Relaxed structures from a DFT study of CH3CH2C adsorbed on Si-terminated C49-TiSi2(021) (axes a < c < b)

They can include metastable forms and reference structures, such as a clean host or a free molecule. Learned potentials proposed many of the starting structures, and made any amorphous part.

A slab (C3H5Si60Ti30), relaxed in rev-vdW-DF2 with the first 50 atoms held:
98
Lattice="11.7086 0 0 -1.6479 11.592 0 0 0 25" pbc="T T F"
Si 1.822 2.099 6
Si 10.859 4.418 6
Si 8.188 6.736 6
Si 5.517 9.055 6
Si 2.845 11.373 6
Si 8.806 2.053 6.371
Si 6.135 4.371 6.371
Si 3.464 6.689 6.371
Si 0.793 9.008 6.371
Si 9.83 11.326 6.371
Ti 7.108 0.096 7.026
Ti 4.437 2.414 7.026
Ti 1.766 4.732 7.026
Ti -0.906 7.051 7.026
Ti 8.132 9.369 7.026
Ti 11.299 2.226 7.299
Ti 8.627 4.544 7.299
Ti 5.956 6.863 7.299
Ti 3.285 9.181 7.299
Ti 0.614 11.499 7.299
Si 9.6 0.269 7.954
Si 6.929 2.587 7.954
Si 4.258 4.906 7.954
Si 1.586 7.224 7.954
Si -1.085 9.543 7.954
Si 4.876 0.222 8.325
Si 2.205 2.541 8.325
Si -0.466 4.859 8.325
Si 8.571 7.177 8.325
Si 5.9 9.496 8.325
Si 0.732 0.844 9.162
Si 9.77 3.162 9.162
Si 7.098 5.481 9.162
Si 4.427 7.799 9.162
Si 1.756 10.117 9.162
Si 7.717 0.797 9.533
Si 5.045 3.115 9.533
Si 2.374 5.434 9.533
Si -0.297 7.752 9.533
Si 8.74 10.07 9.533
Ti 3.347 1.158 10.188
Ti 0.676 3.477 10.188
Ti 9.713 5.795 10.188
Ti 7.042 8.114 10.188
Ti 4.371 10.432 10.188
Ti 10.209 0.97 10.46
Ti 7.538 3.289 10.46
Ti 4.866 5.607 10.46
Ti 2.195 7.926 10.46
Ti -0.476 10.244 10.46
Si 3.168 3.663 11.121
Si 0.498 5.975 11.132
Si 9.539 8.29 11.133
Si 6.875 10.608 11.121
Si 5.834 1.327 11.152
Si 1.15 1.326 11.511
Si 10.186 3.646 11.517
Si 7.518 5.961 11.517
Si 4.845 8.277 11.508
Si 2.169 10.595 11.521
Si 8.714 1.954 12.325
Si 6.05 4.266 12.326
Si 3.375 6.594 12.331
Si 0.708 8.91 12.337
Si 9.751 11.226 12.331
Si 3.887 1.855 12.775
Si 1.252 4.15 12.796
Si 10.301 6.473 12.808
Si 7.626 8.78 12.802
Si 4.982 11.072 12.772
Ti 11.258 2.175 13.339
Ti 8.587 4.5 13.348
Ti 5.908 6.816 13.338
Ti 3.248 9.137 13.38
Ti 0.574 11.454 13.378
Ti 6.462 2.048 13.623
Ti 3.786 4.381 13.605
Ti 1.126 6.683 13.59
Ti 10.152 9.011 13.591
Ti 7.499 11.323 13.607
Si 4.809 0.159 14.265
Si 2.1 2.488 14.358
Si -0.544 4.768 14.353
Si 8.493 7.086 14.354
Si 5.854 9.394 14.357
Si 8.889 2.15 14.638
Si 6.216 4.464 14.639
Si 3.528 6.79 14.657
Si 0.88 9.108 14.67
Si 9.922 11.407 14.656
C 2.165 10.425 15.087
C 2.334 10.455 16.637
H 3.409 10.537 16.875
H 3.566 0.979 16.952
H 2.008 9.488 17.063
H 0.489 11.524 17.087
C 1.565 11.59 17.31
H 1.695 11.555 18.402

A slab (C3H5Si60Ti30), relaxed in rev-vdW-DF2 with the first 50 atoms held:
98
Lattice="11.7086 0 0 -1.6479 11.592 0 0 0 25" pbc="T T F"
Si 1.822 2.099 6
Si 10.859 4.418 6
Si 8.188 6.736 6
Si 5.517 9.055 6
Si 2.845 11.373 6
Si 8.806 2.053 6.371
Si 6.135 4.371 6.371
Si 3.464 6.689 6.371
Si 0.793 9.008 6.371
Si 9.83 11.326 6.371
Ti 7.108 0.096 7.026
Ti 4.437 2.414 7.026
Ti 1.766 4.732 7.026
Ti -0.906 7.051 7.026
Ti 8.132 9.369 7.026
Ti 11.299 2.226 7.299
Ti 8.627 4.544 7.299
Ti 5.956 6.863 7.299
Ti 3.285 9.181 7.299
Ti 0.614 11.499 7.299
Si 9.6 0.269 7.954
Si 6.929 2.587 7.954
Si 4.258 4.906 7.954
Si 1.586 7.224 7.954
Si -1.085 9.543 7.954
Si 4.876 0.222 8.325
Si 2.205 2.541 8.325
Si -0.466 4.859 8.325
Si 8.571 7.177 8.325
Si 5.9 9.496 8.325
Si 0.732 0.844 9.162
Si 9.77 3.162 9.162
Si 7.098 5.481 9.162
Si 4.427 7.799 9.162
Si 1.756 10.117 9.162
Si 7.717 0.797 9.533
Si 5.045 3.115 9.533
Si 2.374 5.434 9.533
Si -0.297 7.752 9.533
Si 8.74 10.07 9.533
Ti 3.347 1.158 10.188
Ti 0.676 3.477 10.188
Ti 9.713 5.795 10.188
Ti 7.042 8.114 10.188
Ti 4.371 10.432 10.188
Ti 10.209 0.97 10.46
Ti 7.538 3.289 10.46
Ti 4.866 5.607 10.46
Ti 2.195 7.926 10.46
Ti -0.476 10.244 10.46
Si 5.852 1.334 11.121
Si 0.497 5.981 11.122
Si 9.536 8.293 11.132
Si 6.869 10.608 11.132
Si 3.164 3.644 11.152
Si 1.147 1.32 11.521
Si 10.185 3.644 11.508
Si 7.515 5.963 11.517
Si 4.848 8.279 11.517
Si 2.174 10.598 11.511
Si 8.725 1.951 12.331
Si 6.043 4.272 12.326
Si 3.38 6.584 12.325
Si 0.704 8.915 12.331
Si 9.744 11.228 12.337
Si 3.96 1.791 12.775
Si 1.223 4.173 12.773
Si 10.291 6.467 12.802
Si 7.63 8.791 12.808
Si 4.956 11.098 12.796
Ti 8.588 4.49 13.338
Ti 5.918 6.816 13.348
Ti 3.24 9.134 13.339
Ti 11.261 2.183 13.38
Ti 0.574 11.454 13.377
Ti 6.476 2.046 13.605
Ti 3.79 4.367 13.623
Ti 1.117 6.699 13.607
Ti 10.163 9 13.591
Ti 7.481 11.329 13.59
Si 2.151 2.465 14.265
Si 4.84 0.111 14.359
Si -0.561 4.8 14.357
Si 8.491 7.087 14.354
Si 5.821 9.407 14.353
Si 6.216 4.464 14.639
Si 3.548 6.785 14.638
Si 8.898 2.13 14.657
Si 0.86 9.11 14.656
Si 9.917 11.425 14.669
C 0.982 1.289 15.087
C 0.989 1.456 16.638
H 0.913 2.531 16.878
H 3.143 1.349 16.951
H 0.08 0.992 17.063
H 0.665 11.375 17.083
C 2.224 0.858 17.308
H 2.172 0.979 18.4

A slab (C3H5Si60Ti30), relaxed in rev-vdW-DF2 with the first 50 atoms held:
98
Lattice="11.7086 0 0 -1.6479 11.592 0 0 0 25" pbc="T T F"
Si 1.822 2.099 6
Si 10.859 4.418 6
Si 8.188 6.736 6
Si 5.517 9.055 6
Si 2.845 11.373 6
Si 8.806 2.053 6.371
Si 6.135 4.371 6.371
Si 3.464 6.689 6.371
Si 0.793 9.008 6.371
Si 9.83 11.326 6.371
Ti 7.108 0.096 7.026
Ti 4.437 2.414 7.026
Ti 1.766 4.732 7.026
Ti -0.906 7.051 7.026
Ti 8.132 9.369 7.026
Ti 11.299 2.226 7.299
Ti 8.627 4.544 7.299
Ti 5.956 6.863 7.299
Ti 3.285 9.181 7.299
Ti 0.614 11.499 7.299
Si 9.6 0.269 7.954
Si 6.929 2.587 7.954
Si 4.258 4.906 7.954
Si 1.586 7.224 7.954
Si -1.085 9.543 7.954
Si 4.876 0.222 8.325
Si 2.205 2.541 8.325
Si -0.466 4.859 8.325
Si 8.571 7.177 8.325
Si 5.9 9.496 8.325
Si 0.732 0.844 9.162
Si 9.77 3.162 9.162
Si 7.098 5.481 9.162
Si 4.427 7.799 9.162
Si 1.756 10.117 9.162
Si 7.717 0.797 9.533
Si 5.045 3.115 9.533
Si 2.374 5.434 9.533
Si -0.297 7.752 9.533
Si 8.74 10.07 9.533
Ti 3.347 1.158 10.188
Ti 0.676 3.477 10.188
Ti 9.713 5.795 10.188
Ti 7.042 8.114 10.188
Ti 4.371 10.432 10.188
Ti 10.209 0.97 10.46
Ti 7.538 3.289 10.46
Ti 4.866 5.607 10.46
Ti 2.195 7.926 10.46
Ti -0.476 10.244 10.46
Si 5.84 1.345 11.121
Si 3.17 3.656 11.133
Si 0.503 5.971 11.132
Si 9.547 8.289 11.12
Si 6.858 10.6 11.152
Si 1.149 1.327 11.517
Si 10.19 3.643 11.517
Si 7.517 5.962 11.511
Si 4.842 8.275 11.521
Si 2.171 10.599 11.508
Si 8.722 1.948 12.325
Si 6.047 4.278 12.331
Si 3.379 6.592 12.337
Si 0.712 8.907 12.331
Si 9.738 11.227 12.326
Si 3.925 1.831 12.802
Si 1.264 4.154 12.808
Si 10.299 6.461 12.796
Si 7.655 8.746 12.775
Si 4.918 11.128 12.772
Ti 11.26 2.18 13.348
Ti 8.583 4.497 13.339
Ti 0.574 11.445 13.338
Ti 5.917 6.817 13.377
Ti 3.247 9.139 13.38
Ti 6.46 2.062 13.607
Ti 3.798 4.364 13.591
Ti 1.116 6.692 13.59
Ti 10.171 9.002 13.605
Ti 7.485 11.323 13.622
Si 5.846 9.422 14.264
Si 4.782 0.163 14.357
Si 2.125 2.45 14.354
Si -0.545 4.77 14.353
Si 8.535 7.066 14.358
Si 8.891 2.148 14.638
Si 9.911 11.419 14.639
Si 6.202 4.473 14.656
Si 3.552 6.789 14.669
Si 0.884 9.085 14.657
C 4.681 8.242 15.087
C 4.692 8.407 16.637
H 6.848 8.348 16.943
H 4.595 9.48 16.879
H 6.053 6.763 17.075
H 3.794 7.925 17.067
C 5.941 7.835 17.302
H 5.89 7.952 18.395

A slab (C3H5Si60Ti30), relaxed in rev-vdW-DF2 with the first 50 atoms held:
98
Lattice="11.7086 0 0 -1.6479 11.592 0 0 0 25" pbc="T T F"
Si 1.822 2.099 6
Si 10.859 4.418 6
Si 8.188 6.736 6
Si 5.517 9.055 6
Si 2.845 11.373 6
Si 8.806 2.053 6.371
Si 6.135 4.371 6.371
Si 3.464 6.689 6.371
Si 0.793 9.008 6.371
Si 9.83 11.326 6.371
Ti 7.108 0.096 7.026
Ti 4.437 2.414 7.026
Ti 1.766 4.732 7.026
Ti -0.906 7.051 7.026
Ti 8.132 9.369 7.026
Ti 11.299 2.226 7.299
Ti 8.627 4.544 7.299
Ti 5.956 6.863 7.299
Ti 3.285 9.181 7.299
Ti 0.614 11.499 7.299
Si 9.6 0.269 7.954
Si 6.929 2.587 7.954
Si 4.258 4.906 7.954
Si 1.586 7.224 7.954
Si -1.085 9.543 7.954
Si 4.876 0.222 8.325
Si 2.205 2.541 8.325
Si -0.466 4.859 8.325
Si 8.571 7.177 8.325
Si 5.9 9.496 8.325
Si 0.732 0.844 9.162
Si 9.77 3.162 9.162
Si 7.098 5.481 9.162
Si 4.427 7.799 9.162
Si 1.756 10.117 9.162
Si 7.717 0.797 9.533
Si 5.045 3.115 9.533
Si 2.374 5.434 9.533
Si -0.297 7.752 9.533
Si 8.74 10.07 9.533
Ti 3.347 1.158 10.188
Ti 0.676 3.477 10.188
Ti 9.713 5.795 10.188
Ti 7.042 8.114 10.188
Ti 4.371 10.432 10.188
Ti 10.209 0.97 10.46
Ti 7.538 3.289 10.46
Ti 4.866 5.607 10.46
Ti 2.195 7.926 10.46
Ti -0.476 10.244 10.46
Si 5.846 1.334 11.132
Si 3.181 3.652 11.121
Si 9.535 8.3 11.122
Si 6.865 10.611 11.133
Si 0.492 5.963 11.152
Si 1.151 1.325 11.511
Si 10.184 3.639 11.521
Si 7.513 5.962 11.508
Si 4.844 8.282 11.517
Si 2.176 10.598 11.517
Si 8.721 1.955 12.337
Si 6.054 4.27 12.331
Si 3.372 6.59 12.326
Si 0.708 8.903 12.325
Si 9.742 11.233 12.331
Si 3.933 1.824 12.796
Si 1.29 4.109 12.775
Si 10.261 6.491 12.773
Si 7.62 8.786 12.802
Si 4.959 11.11 12.808
Ti 5.917 6.809 13.338
Ti 3.246 9.135 13.348
Ti 0.569 11.452 13.339
Ti 11.259 2.181 13.377
Ti 8.589 4.502 13.38
Ti 6.458 2.055 13.59
Ti 3.805 4.365 13.605
Ti 1.119 6.686 13.623
Ti 10.155 9.018 13.607
Ti 7.492 11.319 13.591
Si -0.519 4.784 14.265
Si 4.797 0.133 14.353
Si 2.168 2.429 14.359
Si 8.477 7.118 14.357
Si 5.82 9.405 14.354
Si 3.545 6.782 14.639
Si 0.877 9.103 14.638
Si 8.893 2.153 14.67
Si 6.226 4.448 14.657
Si 9.897 11.429 14.656
C 10.015 3.612 15.087
C 10.02 3.785 16.636
H 9.965 4.862 16.873
H 0.461 3.637 16.956
H 11.307 2.089 17.095
H 9.099 3.342 17.059
C 11.24 3.166 17.314
H 11.187 3.294 18.405
